Relaxed structures from a DFT study of cyclo[CCCHCHCH] adsorbed on Si-terminated ZrSi2(021) (axes c < a < b)

They can include metastable forms and reference structures, such as a clean host or a free molecule. Learned potentials proposed many of the starting structures, and made any amorphous part.

A slab (C5H3Si36Zr18), relaxed in rev-vdW-DF2 with the first 30 atoms held:
62
Lattice="9.9472 0 0 -3.7619 9.2084 0 0 0 25" pbc="T T F"
Si 2.498 0.55 6
Si 4.559 3.619 6
Si 6.621 6.689 6
Si 7.399 1.712 6.352
Si -0.487 4.781 6.352
Si 1.575 7.851 6.352
Zr 9.669 0.187 7.045
Zr 1.783 3.256 7.045
Zr 3.845 6.326 7.045
Zr 4.782 1.242 7.301
Zr 6.844 4.311 7.301
Zr -1.041 7.381 7.301
Si -0.833 2.787 7.994
Si 1.229 5.856 7.994
Si 3.291 8.926 7.994
Si 2.007 0.879 8.345
Si 4.068 3.949 8.345
Si 6.13 7.018 8.345
Si 5.917 2.707 9.291
Si -1.969 5.777 9.291
Si 0.093 8.846 9.291
Si 8.756 0.8 9.642
Si 0.871 3.869 9.642
Si 2.932 6.939 9.642
Zr 3.141 2.345 10.335
Zr 5.202 5.414 10.335
Zr -2.683 8.484 10.335
Zr 6.14 0.33 10.591
Zr 8.202 3.4 10.591
Zr 0.316 6.469 10.591
Si 0.507 1.887 11.287
Si 2.553 4.939 11.268
Si 4.64 8.046 11.268
Si 5.426 3.021 11.636
Si -2.444 6.112 11.636
Si -0.415 9.187 11.67
Si 7.248 1.79 12.588
Si -0.616 4.891 12.588
Si 1.403 7.966 12.613
Si 4.326 6.003 12.803
Si 2.27 2.952 13.09
Si -3.574 9.06 13.091
Zr 6.672 4.427 13.553
Zr 4.572 1.393 13.67
Zr -1.26 7.519 13.67
Zr -0.386 2.486 13.874
Zr 1.73 5.614 13.902
Zr 3.704 8.554 13.902
Si 4.051 4.139 14.45
Si 5.947 6.963 14.45
Si 1.828 0.999 14.577
Si 7.042 1.94 14.923
Si -0.833 5.026 14.923
Si 1.155 8.133 14.957
C 3.62 5.571 15.632
C 4.459 6.82 15.632
C 2.761 5.673 16.759
C 4.038 7.578 16.758
H 2.053 4.907 17.078
H 4.479 8.524 17.075
C 3.004 6.891 17.427
H 2.474 7.247 18.308

A slab (C5H3Si36Zr18), relaxed in rev-vdW-DF2 with the first 30 atoms held:
62
Lattice="9.9472 0 0 -3.7619 9.2084 0 0 0 25" pbc="T T F"
Si 2.498 0.55 6
Si 4.559 3.619 6
Si 6.621 6.689 6
Si 7.399 1.712 6.352
Si -0.487 4.781 6.352
Si 1.575 7.851 6.352
Zr 9.669 0.187 7.045
Zr 1.783 3.256 7.045
Zr 3.845 6.326 7.045
Zr 4.782 1.242 7.301
Zr 6.844 4.311 7.301
Zr -1.041 7.381 7.301
Si -0.833 2.787 7.994
Si 1.229 5.856 7.994
Si 3.291 8.926 7.994
Si 2.007 0.879 8.345
Si 4.068 3.949 8.345
Si 6.13 7.018 8.345
Si 5.917 2.707 9.291
Si -1.969 5.777 9.291
Si 0.093 8.846 9.291
Si 8.756 0.8 9.642
Si 0.871 3.869 9.642
Si 2.932 6.939 9.642
Zr 3.141 2.345 10.335
Zr 5.202 5.414 10.335
Zr -2.683 8.484 10.335
Zr 6.14 0.33 10.591
Zr 8.202 3.4 10.591
Zr 0.316 6.469 10.591
Si 0.504 1.87 11.252
Si 2.583 4.965 11.252
Si 4.633 8.024 11.287
Si 5.424 3.053 11.637
Si -0.413 9.172 11.637
Si -2.462 6.108 11.701
Si 7.227 1.826 12.578
Si -0.624 4.874 12.643
Si 1.405 7.966 12.578
Si 2.258 2.938 12.817
Si 4.319 6.012 13.063
Si -3.57 9.075 13.063
Zr 4.584 1.375 13.561
Zr 6.597 4.449 13.698
Zr -1.262 7.557 13.698
Zr -0.383 2.477 13.786
Zr 1.686 5.557 13.786
Zr 3.72 8.637 13.848
Si 1.968 1.085 14.477
Si 3.863 3.907 14.478
Si 5.918 7.16 14.588
Si 7.022 1.968 14.912
Si 1.196 8.103 14.913
Si -0.99 5.119 15.05
C 1.457 2.565 15.582
C 2.3 3.819 15.582
C 0.256 2.875 16.233
C 1.558 4.814 16.233
H -0.491 2.154 16.569
C 0.199 4.32 16.563
H 1.944 5.779 16.569
H -0.268 4.634 17.506
